Relaxed structures: P3121 BaZnO2(10-10) on P212121 KAs(010)

2 cells of BaZnO2(10-10) on 1 of KAs(010), with [0001] along [100]; the film is strained by −1.5% and −4.5% in the plane and +3.4% along its normal. The learned potential PET-MAD placed the film on the substrate, for up to three pairs of terminations. DFT then relaxed up to 6 Å on each side of the interface, with the rest of the substrate held and the rest of the film rigid, and the same atoms of each slab alone.

The interface (28 As, 24 Ba, 28 K, 48 O and 24 Zn atoms), relaxed in r2SCAN+rVV10:
152
Lattice="6.4013 0 0 0 11.5512 0 0 0 60.48" pbc="T T F"
K 2.817 6.358 7.522
As 5.964 6.068 8.59
K 4.529 3.194 9.313
As 1.2 4.399 9.495
As 4.38 7.05 10.294
K 1.091 8.1 10.598
K 3.877 10.559 10.787
As 2.77 5.354 11.141
As 0.612 11.141 11.838
K 5.857 4.801 12.278
K 2.106 2.407 12.383
As 5.311 1.273 12.627
As 2.104 10.235 13.597
K 5.315 9.074 13.77
K 2.58 6.736 14.066
As 3.795 0.377 14.366
As 5.807 6.153 15.204
K 0.62 0.961 15.504
K 4.287 3.298 15.8
As 1.091 4.461 15.959
As 4.292 7.09 16.927
K 1.087 8.253 17.087
K 3.821 10.59 17.383
As 2.607 5.398 17.682
As 0.594 11.174 18.521
K 5.781 4.815 18.821
K 2.114 2.477 19.117
As 5.31 1.314 19.276
As 2.109 10.237 20.244
K 5.315 9.074 20.403
K 2.58 6.736 20.699
As 3.795 0.377 20.999
As 5.807 6.153 21.838
K 0.62 0.961 22.137
K 4.287 3.298 22.433
As 1.091 4.461 22.593
As 4.292 7.09 23.561
K 1.087 8.253 23.72
K 3.821 10.59 24.016
As 2.607 5.398 24.316
As 0.594 11.174 25.154
K 5.781 4.815 25.454
K 2.033 2.459 25.779
As 5.311 1.296 25.901
As 2.098 10.355 26.949
K 2.703 6.951 27.2
K 5.394 9.322 27.323
As 3.784 0.46 27.677
K 4.62 3.372 28.34
As 6.039 6.361 28.42
As 1.153 4.503 28.925
K 1.125 1.111 29.527
As 4.347 7.014 30.117
As 3.057 4.912 30.444
K 1.25 8.131 30.635
K 5.975 5.067 32.016
O 1.659 1.242 32.158
Zn 2.482 5.144 32.706
Zn 2.09 11.1 32.69
O 1.622 6.804 33.061
O 0.961 9.686 33.088
Zn 0.54 2.063 33.459
Ba 3.614 2.432 33.597
O 1.246 3.785 33.603
Ba 3.644 8.278 33.591
Zn 0.455 8.066 33.764
O 3.941 4.916 34.014
O 3.45 10.822 34.037
O 5.817 1.38 34.791
O 5.688 7.378 34.994
Zn 4.398 0.083 35.472
Ba 1.167 5.412 35.54
Zn 4.371 5.906 35.551
Ba 1.193 11.083 35.602
O 3.034 1.447 36.103
O 3.017 7.269 36.107
O 5.171 5.125 37.11
O 5.187 10.897 37.057
Ba 5.474 2.482 37.261
Ba 5.448 8.257 37.383
Zn 2.284 2.247 37.69
O 1.47 3.967 37.718
Zn 2.267 8.007 37.703
O 1.474 9.743 37.741
O 0.917 1.095 38.6
Zn 0.126 5.146 38.582
O 0.917 6.871 38.6
Zn 0.126 10.922 38.582
Ba 3.334 5.351 38.983
Ba 3.334 11.126 38.983
O 3.636 2.208 39.199
O 3.636 7.983 39.199
O 5.765 4.328 40.128
O 5.765 10.103 40.128
Ba 1.188 2.508 40.773
Zn 4.397 2.993 40.77
Ba 1.188 8.283 40.773
Zn 4.397 8.769 40.77
O 3.032 4.324 41.416
O 3.032 10.099 41.416
O 5.182 2.212 42.332
O 5.182 7.987 42.332
Ba 5.475 5.356 42.554
Ba 5.475 11.132 42.554
O 1.458 1.085 42.949
O 1.458 6.86 42.949
Zn 2.272 5.142 42.968
Zn 2.272 10.917 42.968
Zn 0.126 2.259 43.833
Zn 0.126 8.034 43.833
O 0.917 3.983 43.851
O 0.917 9.758 43.851
Ba 3.334 2.463 44.234
Ba 3.334 8.239 44.234
O 3.636 5.095 44.45
O 3.636 10.871 44.45
O 5.765 1.44 45.38
O 5.765 7.215 45.38
Zn 4.397 0.105 46.022
Ba 1.188 5.395 46.024
Zn 4.397 5.881 46.022
Ba 1.188 11.171 46.024
O 3.032 1.436 46.667
O 3.032 7.211 46.667
O 5.195 5.107 47.579
O 5.195 10.883 47.579
Ba 5.488 2.471 47.794
Ba 5.488 8.247 47.794
Zn 2.282 2.255 48.225
O 1.474 3.986 48.209
Zn 2.282 8.031 48.225
O 1.474 9.762 48.209
O 0.937 1.119 49.137
Zn 0.141 5.172 49.081
O 0.937 6.894 49.137
Zn 0.141 10.947 49.081
Ba 3.343 5.341 49.495
Ba 3.343 11.117 49.495
O 3.654 2.212 49.661
O 3.654 7.987 49.661
O 5.825 4.362 50.662
O 5.825 10.137 50.662
Ba 1.224 2.582 51.297
Zn 4.42 2.934 51.269
Ba 1.224 8.357 51.297
Zn 4.42 8.71 51.269
O 3.126 4.312 51.92
O 3.126 10.088 51.92
O 5.434 1.904 52.49
O 5.434 7.679 52.49
Ba 5.123 5.345 52.942
Ba 5.123 11.121 52.942

The strained slab of P3121 BaZnO2(10-10) alone (24 Ba, 48 O and 24 Zn atoms), relaxed in r2SCAN+rVV10:
96
Lattice="6.4013 0 0 0 11.5512 0 0 0 33.6" pbc="T T F"
O 1.569 6.971 6.507
O 2.204 1.373 6.78
Zn 1.573 5.212 6.936
Zn 2.311 11.109 7.045
O 0.427 3.925 7.601
Zn 0.442 7.999 7.614
O 1.141 9.723 7.58
Ba 4.117 2.8 7.746
Ba 3.554 8.145 7.676
Zn 0.826 2.094 7.779
O 3.253 5.08 8.216
O 3.705 10.594 8.288
O 5.74 7.219 8.933
O 5.985 1.407 9.041
Zn 4.51 0.129 9.587
Zn 4.333 5.869 9.605
Ba 1.154 5.396 9.833
Ba 1.319 11.084 9.816
O 3.154 1.535 10.226
O 3.036 7.29 10.251
O 5.159 5.111 11.188
O 5.196 10.897 11.238
Ba 5.445 8.261 11.397
Ba 5.49 2.438 11.47
Zn 2.311 2.218 11.82
O 1.474 3.936 11.912
Zn 2.29 7.995 11.863
O 1.477 9.706 11.938
O 0.928 1.077 12.749
Zn 0.138 5.128 12.731
O 0.928 6.853 12.749
Zn 0.138 10.904 12.731
Ba 3.346 5.333 13.132
Ba 3.346 11.108 13.132
O 3.648 2.19 13.348
O 3.648 7.965 13.348
O 5.777 4.31 14.278
O 5.777 10.085 14.278
Ba 1.2 2.49 14.922
Zn 4.408 2.975 14.92
Ba 1.2 8.265 14.922
Zn 4.408 8.751 14.92
O 3.044 4.306 15.565
O 3.044 10.081 15.565
O 5.193 2.194 16.481
O 5.193 7.969 16.481
Ba 5.487 5.338 16.703
Ba 5.487 11.114 16.703
O 1.47 1.066 17.098
Zn 2.283 5.124 17.117
O 1.47 6.842 17.098
Zn 2.283 10.899 17.117
Zn 0.138 2.241 17.982
O 0.928 3.965 18
Zn 0.138 8.016 17.982
O 0.928 9.74 18
Ba 3.346 2.445 18.383
Ba 3.346 8.22 18.383
O 3.648 5.077 18.6
O 3.648 10.853 18.6
O 5.777 1.422 19.529
O 5.777 7.197 19.529
Zn 4.408 0.087 20.171
Ba 1.2 5.377 20.173
Zn 4.408 5.863 20.171
Ba 1.2 11.153 20.173
O 3.044 1.418 20.816
O 3.044 7.193 20.816
O 5.207 5.089 21.728
O 5.207 10.865 21.728
Ba 5.5 2.453 21.943
Ba 5.5 8.229 21.943
Zn 2.294 2.237 22.374
O 1.485 3.968 22.358
Zn 2.294 8.013 22.374
O 1.485 9.744 22.358
Zn 0.153 5.154 23.23
Zn 0.153 10.929 23.23
O 0.948 1.101 23.286
O 0.948 6.876 23.286
Ba 3.354 5.323 23.644
Ba 3.354 11.099 23.644
O 3.666 2.194 23.81
O 3.666 7.969 23.81
O 5.837 4.344 24.811
O 5.837 10.119 24.811
Ba 1.236 2.564 25.446
Zn 4.431 2.916 25.418
Ba 1.236 8.339 25.446
Zn 4.431 8.691 25.418
O 3.137 4.294 26.07
O 3.137 10.07 26.07
O 5.445 1.886 26.639
O 5.445 7.661 26.639
Ba 5.135 5.327 27.091
Ba 5.135 11.103 27.091

The interface (28 As, 24 Ba, 28 K, 48 O and 24 Zn atoms), relaxed in r2SCAN+rVV10:
152
Lattice="6.4013 0 0 0 11.5512 0 0 0 60.48" pbc="T T F"
K 2.817 6.358 7.511
As 5.964 6.068 8.58
K 4.529 3.194 9.303
As 1.2 4.399 9.484
As 4.38 7.05 10.284
K 1.091 8.1 10.587
K 3.877 10.559 10.776
As 2.77 5.354 11.131
As 0.612 11.141 11.828
K 5.857 4.801 12.268
K 2.106 2.407 12.373
As 5.311 1.273 12.617
As 2.104 10.235 13.586
K 5.315 9.074 13.76
K 2.58 6.736 14.056
As 3.795 0.377 14.355
As 5.807 6.153 15.194
K 0.62 0.961 15.494
K 4.287 3.298 15.79
As 1.091 4.461 15.949
As 4.292 7.09 16.917
K 1.087 8.253 17.076
K 3.821 10.59 17.372
As 2.607 5.398 17.672
As 0.594 11.174 18.511
K 5.781 4.815 18.811
K 2.114 2.477 19.106
As 5.31 1.314 19.266
As 2.109 10.237 20.234
K 5.315 9.074 20.393
K 2.58 6.736 20.689
As 3.795 0.377 20.989
As 5.807 6.153 21.827
K 0.62 0.961 22.127
K 4.287 3.298 22.423
As 1.091 4.461 22.582
As 4.292 7.09 23.55
K 1.087 8.253 23.71
K 3.821 10.59 24.006
As 2.607 5.398 24.305
As 0.594 11.174 25.144
K 5.781 4.815 25.444
K 2.064 2.438 25.794
As 5.3 1.259 25.972
As 2.101 10.258 26.886
K 5.377 9.175 27.126
K 2.796 6.853 27.263
As 3.77 0.339 27.717
K 4.461 3.389 28.442
As 6.046 6.277 28.566
As 1.297 4.435 28.815
K 0.658 0.988 29.113
K 1.48 8.635 30.092
As 4.537 6.711 30.454
As 2.763 4.724 30.727
K 5.922 4.023 31.54
O 0.519 1.487 31.643
O 0.998 8.586 32.52
Ba 2.638 0.941 32.837
Zn 5.915 7.423 32.837
Zn 5.873 1.458 33.129
Ba 2.69 6.883 33.171
O 4.52 2.65 33.676
O 4.623 8.348 33.958
O 0.299 6.308 34.447
O 0.402 0.81 34.64
Ba 0.497 9.665 34.743
Ba 0.67 3.817 34.925
O 3.05 11.189 35.035
Zn 3.856 3.596 35.222
Zn 3.732 9.432 35.23
O 2.992 5.292 35.291
Zn 1.609 6.531 36.032
Zn 1.746 0.712 36.082
O 2.339 8.282 36.063
O 2.523 2.451 36.158
Ba 4.88 6.762 36.404
Ba 4.887 0.936 36.503
O 5.237 3.557 36.691
O 5.072 9.4 36.758
O 0.887 5.69 37.584
O 0.927 11.472 37.615
Ba 2.739 3.899 38.275
Zn 5.947 4.385 38.273
Ba 2.739 9.675 38.275
Zn 5.947 10.16 38.273
O 4.582 5.715 38.918
O 4.582 11.491 38.918
O 0.331 3.603 39.834
O 0.331 9.379 39.834
Ba 0.624 0.972 40.056
Ba 0.624 6.747 40.056
Zn 3.822 0.758 40.47
O 3.009 2.476 40.451
Zn 3.822 6.533 40.47
O 3.009 8.252 40.451
Zn 1.677 3.65 41.335
Zn 1.677 9.426 41.335
O 2.467 5.374 41.353
O 2.467 11.15 41.353
Ba 4.885 3.854 41.736
Ba 4.885 9.63 41.736
O 5.186 0.711 41.953
O 5.186 6.487 41.953
O 0.914 2.831 42.882
O 0.914 8.607 42.882
Ba 2.739 1.011 43.526
Zn 5.947 1.497 43.524
Ba 2.739 6.787 43.526
Zn 5.947 7.273 43.524
O 4.582 2.827 44.17
O 4.582 8.603 44.17
O 0.331 0.715 45.085
O 0.331 6.491 45.085
Ba 0.624 3.86 45.307
Ba 0.624 9.635 45.307
Zn 3.822 3.646 45.721
O 3.009 5.364 45.702
Zn 3.822 9.421 45.721
O 3.009 11.139 45.702
Zn 1.677 0.762 46.586
O 2.467 2.486 46.604
Zn 1.677 6.538 46.586
O 2.467 8.262 46.604
Ba 4.885 0.967 46.987
Ba 4.885 6.742 46.987
O 5.186 3.599 47.204
O 5.186 9.375 47.204
O 0.905 5.656 48.099
O 0.905 11.431 48.099
Ba 2.812 3.929 48.673
Ba 2.812 9.704 48.673
Zn 5.891 4.456 48.805
Zn 5.891 10.231 48.805
O 4.504 0.015 49.374
O 4.504 5.79 49.374
O 0.061 3.633 50.473
O 0.061 9.409 50.473
Ba 0.601 0.999 50.599
Ba 0.601 6.774 50.599
O 2.921 2.531 50.92
O 2.921 8.307 50.92
Zn 3.844 0.844 51.1
Zn 3.844 6.62 51.1
Zn 1.655 3.855 51.429
Zn 1.655 9.63 51.429
O 2.525 5.366 51.901
O 2.525 11.141 51.901
O 5.305 0.748 52.315
O 5.305 6.524 52.315
Ba 4.717 3.98 52.446
Ba 4.717 9.756 52.446

The strained slab of P3121 BaZnO2(10-10) alone (24 Ba, 48 O and 24 Zn atoms), relaxed in r2SCAN+rVV10:
96
Lattice="6.4013 0 0 0 11.5512 0 0 0 33.6" pbc="T T F"
O 1.16 2.682 6.845
O 1.16 8.457 6.845
Ba 2.732 0.885 7.197
Ba 2.732 6.66 7.197
Zn 6.088 1.827 7.514
Zn 6.088 7.603 7.514
O 4.449 2.44 8.108
O 4.449 8.216 8.108
O 0.441 0.645 8.878
O 0.441 6.421 8.878
Ba 0.801 3.903 9.19
Ba 0.801 9.678 9.19
O 3.125 5.33 9.441
O 3.125 11.106 9.441
Zn 3.924 3.6 9.542
Zn 3.924 9.376 9.542
Zn 1.797 0.763 10.357
Zn 1.797 6.539 10.357
O 2.573 2.476 10.493
O 2.573 8.252 10.493
Ba 4.977 0.94 10.765
Ba 4.977 6.716 10.765
O 5.289 3.589 11.011
O 5.289 9.364 11.01
O 1.04 5.684 11.896
O 1.04 11.46 11.896
Ba 2.872 3.899 12.583
Zn 6.08 4.385 12.581
Ba 2.872 9.674 12.583
Zn 6.08 10.16 12.581
O 4.716 5.715 13.226
O 4.716 11.49 13.226
O 0.464 3.603 14.142
O 0.464 9.379 14.142
Ba 0.757 0.972 14.364
Ba 0.757 6.747 14.364
Zn 3.955 0.758 14.778
O 3.142 2.476 14.759
Zn 3.955 6.533 14.778
O 3.142 8.251 14.759
Zn 1.81 3.65 15.643
Zn 1.81 9.425 15.643
O 2.6 5.374 15.661
O 2.6 11.15 15.661
Ba 5.018 3.854 16.044
Ba 5.018 9.63 16.044
O 5.32 0.711 16.26
O 5.32 6.487 16.26
O 1.047 2.831 17.19
O 1.047 8.607 17.19
Ba 2.872 1.011 17.834
Zn 6.08 1.497 17.832
Ba 2.872 6.787 17.834
Zn 6.08 7.272 17.832
O 4.716 2.827 18.477
O 4.716 8.603 18.477
O 0.464 0.715 19.393
O 0.464 6.491 19.393
Ba 0.757 3.859 19.615
Ba 0.757 9.635 19.615
Zn 3.955 3.645 20.029
O 3.142 5.364 20.01
Zn 3.955 9.421 20.029
O 3.142 11.139 20.01
Zn 1.81 0.762 20.894
O 2.6 2.486 20.912
Zn 1.81 6.538 20.894
O 2.6 8.262 20.912
Ba 5.018 0.966 21.295
Ba 5.018 6.742 21.295
O 5.32 3.599 21.512
O 5.32 9.374 21.512
O 1.039 5.655 22.407
O 1.039 11.431 22.407
Ba 2.946 3.929 22.98
Ba 2.946 9.704 22.98
Zn 6.024 4.455 23.113
Zn 6.024 10.231 23.113
O 4.637 0.015 23.682
O 4.637 5.79 23.682
O 0.194 3.633 24.781
O 0.194 9.408 24.781
Ba 0.735 0.999 24.907
Ba 0.735 6.774 24.907
O 3.055 2.531 25.227
O 3.055 8.307 25.227
Zn 3.977 0.844 25.408
Zn 3.977 6.619 25.408
Zn 1.788 3.855 25.737
Zn 1.788 9.63 25.737
O 2.658 5.366 26.208
O 2.658 11.141 26.208
O 5.439 0.748 26.623
O 5.439 6.524 26.623
Ba 4.85 3.98 26.754
Ba 4.85 9.755 26.754

The interface (28 As, 24 Ba, 28 K, 48 O and 24 Zn atoms), relaxed in r2SCAN+rVV10:
152
Lattice="6.4013 0 0 0 11.5512 0 0 0 60.48" pbc="T T F"
K 2.817 6.358 7.095
As 5.964 6.068 8.163
K 4.529 3.194 8.886
As 1.2 4.399 9.068
As 4.38 7.05 9.867
K 1.091 8.1 10.17
K 3.877 10.559 10.359
As 2.77 5.354 10.714
As 0.612 11.141 11.411
K 5.857 4.801 11.851
K 2.106 2.407 11.956
As 5.311 1.273 12.2
As 2.104 10.235 13.169
K 5.315 9.074 13.343
K 2.58 6.736 13.639
As 3.795 0.377 13.939
As 5.807 6.153 14.777
K 0.62 0.961 15.077
K 4.287 3.298 15.373
As 1.091 4.461 15.532
As 4.292 7.09 16.5
K 1.087 8.253 16.66
K 3.821 10.59 16.955
As 2.607 5.398 17.255
As 0.594 11.174 18.094
K 5.781 4.815 18.394
K 2.114 2.477 18.69
As 5.31 1.314 18.849
As 2.109 10.237 19.817
K 5.315 9.074 19.976
K 2.58 6.736 20.272
As 3.795 0.377 20.572
As 5.807 6.153 21.411
K 0.62 0.961 21.71
K 4.287 3.298 22.006
As 1.091 4.461 22.166
As 4.292 7.09 23.134
K 1.087 8.253 23.293
K 3.821 10.59 23.589
As 2.607 5.398 23.889
As 0.594 11.174 24.727
K 5.781 4.815 25.027
K 2.107 2.463 25.245
As 5.299 1.326 25.48
As 2.098 10.3 26.49
K 5.291 9.178 26.73
K 2.62 6.81 26.81
As 3.798 0.443 27.248
As 5.934 6.227 27.951
K 0.682 1.072 28.306
K 4.258 3.507 28.349
As 1.134 4.505 28.752
As 4.325 7.095 29.609
K 1.213 8.326 29.869
As 2.707 5.379 30.512
K 5.967 5.101 31.631
Ba 4.329 8.369 32.848
Ba 4.3 2.265 32.954
O 4.052 11.457 33.282
O 4.314 6.048 33.54
O 6.388 3.481 33.782
O 0.022 9.254 33.896
Ba 2.013 5.225 34.505
Zn 5.153 4.778 34.645
Zn 5.123 10.621 34.628
Ba 1.9 10.886 34.636
O 3.706 3.365 35.157
O 3.76 9.216 35.286
O 5.913 11.404 36.171
Ba 6.307 2.445 36.337
O 5.959 5.398 36.26
Ba 6.15 8.069 36.281
O 2.245 0.836 36.748
O 2.242 6.581 36.679
Zn 3.082 2.549 36.787
Zn 2.984 8.326 36.788
O 1.594 9.477 37.6
Zn 0.878 11.247 37.634
O 1.763 3.735 37.687
Zn 0.934 5.457 37.66
Ba 4.103 11.021 38.049
Ba 4.099 5.247 38.088
O 4.452 2.625 38.236
O 4.356 8.389 38.272
O 0.14 0.515 39.186
O 0.14 6.291 39.186
Zn 5.173 1.85 39.829
Ba 1.965 2.335 39.831
Zn 5.173 7.625 39.829
Ba 1.965 8.111 39.831
O 3.809 0.519 40.474
O 3.809 6.295 40.474
O 5.958 2.631 41.39
O 5.958 8.407 41.39
Ba 6.252 5.263 41.611
Ba 6.252 11.038 41.611
O 2.235 3.758 42.007
Zn 3.048 5.477 42.026
O 2.235 9.534 42.007
Zn 3.048 11.252 42.026
O 1.693 0.86 42.909
Zn 0.903 2.584 42.891
O 1.693 6.636 42.909
Zn 0.903 8.36 42.891
Ba 4.111 2.38 43.292
Ba 4.111 8.156 43.292
O 4.412 5.523 43.508
O 4.412 11.299 43.508
O 0.14 3.403 44.437
O 0.14 9.179 44.437
Zn 5.173 4.737 45.08
Ba 1.965 5.223 45.082
Zn 5.173 10.513 45.08
Ba 1.965 10.999 45.082
O 3.809 3.407 45.725
O 3.809 9.183 45.725
O 5.958 5.519 46.641
O 5.958 11.294 46.641
Ba 6.252 2.375 46.863
Ba 6.252 8.15 46.863
O 2.235 0.871 47.258
Zn 3.048 2.589 47.277
O 2.235 6.646 47.258
Zn 3.048 8.364 47.277
O 1.693 3.748 48.16
Zn 0.888 5.473 48.171
O 1.693 9.524 48.16
Zn 0.888 11.248 48.171
Ba 4.12 5.255 48.583
Ba 4.12 11.031 48.583
O 4.415 2.575 48.782
O 4.415 8.351 48.782
O 0.072 0.38 49.762
O 0.072 6.155 49.762
Ba 1.955 2.311 50.211
Ba 1.955 8.086 50.211
Zn 5.173 1.837 50.414
Zn 5.173 7.613 50.414
O 3.763 0.509 51.051
O 3.763 6.284 51.051
O 6.17 2.725 51.756
O 6.17 8.501 51.756
Ba 5.815 5.135 52.254
Ba 5.815 10.91 52.254
O 2.474 3.708 52.418
Zn 2.607 5.557 52.356
O 2.474 9.484 52.418
Zn 2.607 11.333 52.356
Zn 1.31 2.424 53.053
Zn 1.31 8.2 53.053
O 1.313 0.635 53.38
O 1.313 6.41 53.38

The strained slab of P3121 BaZnO2(10-10) alone (24 Ba, 48 O and 24 Zn atoms), relaxed in r2SCAN+rVV10:
96
Lattice="6.4013 0 0 0 11.5512 0 0 0 33.6" pbc="T T F"
Ba 4.468 2.375 6.584
Ba 4.467 8.157 6.584
O 4.129 0.002 6.975
O 4.13 5.785 6.979
O 0.052 3.421 7.592
O 0.052 9.198 7.595
Zn 5.149 4.807 8.246
Ba 1.951 5.122 8.241
Zn 5.149 10.584 8.248
Ba 1.95 10.898 8.243
O 3.758 3.337 8.837
O 3.759 9.115 8.84
O 5.91 5.514 9.854
O 5.91 11.295 9.854
Ba 6.238 2.38 10.017
Ba 6.236 8.152 10.017
O 2.236 0.817 10.377
Zn 3.042 2.539 10.427
O 2.235 6.592 10.375
Zn 3.039 8.315 10.427
O 1.704 3.732 11.291
Zn 0.889 5.46 11.29
O 1.7 9.506 11.29
Zn 0.888 11.236 11.29
Ba 4.085 5.248 11.727
Ba 4.086 11.023 11.727
O 4.387 2.621 11.923
O 4.385 8.396 11.923
O 0.146 0.512 12.842
O 0.146 6.287 12.842
Zn 5.179 1.846 13.484
Ba 1.97 2.332 13.486
Zn 5.179 7.622 13.484
Ba 1.97 8.107 13.486
O 3.814 0.516 14.129
O 3.814 6.291 14.129
O 5.964 2.628 15.045
O 5.964 8.403 15.045
Ba 6.257 5.259 15.267
Ba 6.257 11.035 15.267
O 2.24 3.755 15.662
Zn 3.054 5.473 15.681
O 2.24 9.53 15.662
Zn 3.054 11.249 15.681
Zn 0.908 2.581 16.546
Zn 0.908 8.356 16.546
O 1.699 0.857 16.564
O 1.699 6.632 16.564
Ba 4.116 2.377 16.947
Ba 4.116 8.152 16.947
O 4.418 5.519 17.163
O 4.418 11.295 17.163
O 0.146 3.399 18.093
O 0.146 9.175 18.093
Zn 5.179 4.734 18.735
Ba 1.97 5.22 18.737
Zn 5.179 10.509 18.735
Ba 1.97 10.995 18.737
O 3.814 3.404 19.38
O 3.814 9.179 19.38
O 5.964 5.515 20.296
O 5.964 11.291 20.296
Ba 6.257 2.371 20.518
Ba 6.257 8.147 20.518
O 2.24 0.867 20.913
Zn 3.054 2.585 20.932
O 2.24 6.643 20.913
Zn 3.054 8.361 20.932
O 1.699 3.744 21.815
Zn 0.894 5.469 21.826
O 1.699 9.52 21.815
Zn 0.894 11.245 21.826
Ba 4.125 5.252 22.239
Ba 4.125 11.027 22.239
O 4.421 2.572 22.437
O 4.421 8.348 22.437
O 0.078 0.376 23.418
O 0.078 6.152 23.418
Ba 1.96 2.307 23.866
Ba 1.96 8.083 23.866
Zn 5.178 1.834 24.07
Zn 5.178 7.609 24.07
O 3.768 0.505 24.706
O 3.768 6.281 24.706
O 6.176 2.721 25.411
O 6.176 8.497 25.411
Ba 5.821 5.131 25.91
Ba 5.821 10.907 25.91
Zn 2.612 5.554 26.011
Zn 2.612 11.329 26.011
O 2.479 3.705 26.073
O 2.479 9.48 26.073
Zn 1.316 2.421 26.708
Zn 1.316 8.196 26.708
O 1.319 0.631 27.036
O 1.319 6.407 27.036
